Relaxed surfaces of N10Zr10O (P3)

Miller indices refer to the conventional cell with roughly a = 5.6 Å, c = 28.7 Å. A slab's termination, or an adsorbate's site, needn't be the most stable one. Unless it was free, the lattice is the bulk crystal's, which may come from another functional.

A (10-11) slab (90 N, 9 O and 90 Zr atoms), relaxed in r2SCAN with the first 76 atoms held:
189
Lattice="5.5775 0 0 2.7888 29.3032 0 0 0 29.1685" pbc="T T F"
Zr 4.644 7.803 11.741
N 4.647 28.189 11.746
N 2.789 9.052 11.913
Zr 3.711 18.636 11.882
Zr 2.789 29.236 12.022
Zr 6.507 10.441 12.14
N 5.578 19.95 12.102
O 3.902 1.347 12.264
Zr 7.455 21.247 12.318
N 2.789 11.836 12.379
Zr 5.578 3.047 12.542
N 3.712 22.596 12.546
Zr 4.648 13.12 12.596
N 1.99 3.653 12.754
N 6.506 14.4 12.806
Zr 5.578 23.848 12.754
Zr 2.789 15.737 13.031
N 7.449 25.139 12.969
N 3.611 6.295 13.071
N 4.651 17.063 13.249
Zr 3.78 26.537 13.209
Zr 1.83 7.547 13.272
N 5.578 8.802 13.504
Zr 6.51 18.369 13.477
N 7.523 27.9 13.48
O 0.843 1.109 13.686
Zr 3.714 10.175 13.737
N 2.789 19.663 13.687
Zr 4.64 20.978 13.923
Zr 2.789 1.855 13.975
N 5.578 11.571 13.967
N 6.512 22.33 14.137
Zr 1.857 12.855 14.18
N 4.488 3.396 14.292
N 3.718 14.134 14.397
Zr 2.789 23.66 14.355
Zr 2.789 4.78 14.464
Zr 5.578 15.473 14.619
N 4.642 24.872 14.568
Zr 6.481 26.282 14.736
N 0.971 6.01 14.771
N 1.861 16.797 14.844
Zr 4.681 7.281 14.868
N 2.789 8.522 15.09
Zr 3.722 18.106 15.053
N 4.563 27.634 15.07
Zr 2.789 28.855 15.223
Zr 6.512 9.909 15.324
N 5.578 19.398 15.275
Zr 7.426 20.718 15.48
O 3.621 0.791 15.588
N 2.789 11.303 15.554
N 1.889 3.168 15.657
N 3.72 22.066 15.715
Zr 4.65 12.59 15.768
Zr 5.578 23.393 15.942
Zr 5.578 4.143 15.99
N 6.509 13.869 15.982
N 7.43 24.61 16.135
N 3.784 5.776 16.176
Zr 2.789 15.212 16.208
N 4.644 16.532 16.427
Zr 3.683 25.999 16.429
Zr 1.855 7.007 16.505
N 7.435 27.393 16.511
Zr 6.5 17.839 16.646
N 5.578 8.255 16.677
Zr 5.578 28.439 16.786
Zr 3.718 9.645 16.904
N 2.789 19.154 16.866
O 1.113 0.55 17.028
N 5.578 11.04 17.143
Zr 4.667 20.45 17.082
Zr 2.789 2.251 17.306
N 6.501 21.799 17.31
Zr 1.859 12.324 17.36
O 1.324 2.165 7.674
Zr 4.843 22.045 7.672
N 5.99 12.553 7.787
Zr 2.021 13.902 7.95
N 6.504 23.307 7.869
N 4.749 4.156 8.12
N 3.833 15.182 8.135
Zr 2.822 24.584 8.052
Zr 2.863 3.359 8.183
N 4.577 25.896 8.308
N 6.235 7.185 8.441
Zr 5.646 16.523 8.379
Zr 6.193 27.322 8.527
N 1.864 17.862 8.582
Zr 4.573 8.359 8.655
Zr 3.592 19.167 8.773
N 2.831 9.62 8.879
N 5.57 20.511 8.867
N 4.756 28.639 8.924
Zr 1.192 11.088 9.036
O 3.733 1.808 9.145
Zr 5.675 2.535 9.148
N 2.871 12.466 9.242
Zr 4.79 13.557 9.209
Zr 7.426 21.806 9.16
N 3.725 23.139 9.313
Zr 5.531 5.482 9.475
Zr 5.568 24.436 9.523
N 1.706 4.171 9.612
N 6.562 14.961 9.573
N 7.435 25.652 9.656
Zr 2.856 16.298 9.75
N 3.765 6.907 9.901
Zr 1.811 8.026 9.959
N 4.679 17.613 9.994
Zr 3.66 27.089 9.958
N 5.563 9.372 10.219
Zr 6.452 18.978 10.183
N 7.317 28.387 10.285
Zr 2.763 0.4 10.447
N 2.79 20.181 10.502
Zr 3.731 10.751 10.606
Zr 4.61 21.564 10.686
N 5.618 12.121 10.762
O 0.87 1.57 10.909
N 4.669 4.089 11.017
Zr 1.89 13.449 11.027
N 6.538 22.838 10.957
Zr 2.8 24.183 11.148
N 3.76 14.701 11.214
Zr 2.79 4.947 11.296
N 0.993 6.646 11.417
Zr 5.606 16.016 11.394
N 4.633 25.392 11.375
N 1.866 17.332 11.644
Zr 6.444 26.776 11.642
N 4.778 2.873 17.473
Zr 2.763 23.042 17.536
N 3.726 13.612 17.58
N 4.641 24.322 17.721
N 0.809 5.521 17.819
Zr 5.567 14.944 17.84
Zr 4.645 6.778 18.021
N 1.839 16.261 18.04
Zr 6.544 25.707 17.99
Zr 3.716 17.52 18.235
N 4.731 27.072 18.188
N 2.814 8.007 18.263
O 3.596 0.319 18.418
Zr 0.971 9.361 18.494
N 5.573 18.897 18.514
N 2.833 10.794 18.732
Zr 5.484 1.168 18.83
Zr 7.494 20.142 18.763
N 1.656 2.65 19.038
N 3.684 21.517 18.972
Zr 4.739 11.992 19.056
N 6.516 13.325 19.228
Zr 5.539 22.81 19.179
Zr 5.522 4.051 19.26
N 7.399 24.051 19.406
Zr 2.763 14.65 19.477
Zr 3.652 25.481 19.507
N 3.756 5.269 19.679
N 4.619 15.977 19.692
Zr 1.943 6.514 19.768
Zr 5.524 28.098 19.831
N 5.634 7.759 19.861
N 7.358 26.825 19.892
Zr 3.817 9.149 20.012
Zr 6.429 17.336 19.991
N 2.78 18.535 20.032
N 4.481 2.429 20.24
N 5.69 10.469 20.316
Zr 4.817 19.923 20.316
O 3.757 29.25 20.267
N 6.509 21.267 20.355
Zr 2.757 3.49 20.481
Zr 1.99 11.765 20.469
Zr 2.765 22.605 20.643
N 3.752 13.09 20.659
Zr 5.565 14.412 20.838
N 4.543 23.856 20.796
N 0.977 4.982 20.901
N 1.798 15.756 21.109
Zr 6.11 25.195 21.087
Zr 4.778 6.46 21.233
N 4.549 26.742 21.169
Zr 3.592 17.104 21.282
Zr 2.854 27.795 21.336
N 2.926 7.688 21.381
N 5.278 18.298 21.487
Zr 1.184 8.874 21.553
